Relaxed surfaces of Y2Fe2B2C (C2/m)

Miller indices refer to the conventional cell with roughly a = 10.2 Å, b = 3.6 Å, c = 6.4 Å, beta = 126.5°. A slab's termination, or an adsorbate's site, needn't be the most stable one. Unless it was free, the lattice is the bulk crystal's, which may come from another functional.

A (001) slab (8 B, 4 C, 8 Fe and 8 Y atoms), relaxed in r2SCAN:
28
Lattice="3.5642 0 0 0 10.1782 0 0 0 23.6849" pbc="T T F"
Y 0 4.512 7.73
Y 1.782 9.602 7.73
B 1.782 2.205 8.117
B 0 7.295 8.117
Fe 0 1.727 8.754
Fe 1.782 6.816 8.754
C 0 0 9.232
C 1.782 5.089 9.232
Fe 1.782 3.376 9.762
Fe 0 8.465 9.762
B 0 2.857 10.472
B 1.782 7.947 10.472
Y 1.782 0.575 10.884
Y 0 5.664 10.883
Y 1.782 3.22 12.801
Y 0 8.31 12.801
B 0 0.938 13.213
B 1.782 6.027 13.213
Fe 1.782 0.419 13.923
Fe 0 5.508 13.923
C 0 3.796 14.453
C 1.782 8.885 14.453
Fe 0 2.069 14.931
Fe 1.782 7.158 14.931
B 1.782 1.59 15.568
B 0 6.679 15.568
Y 1.782 4.372 15.955
Y 0 9.461 15.955
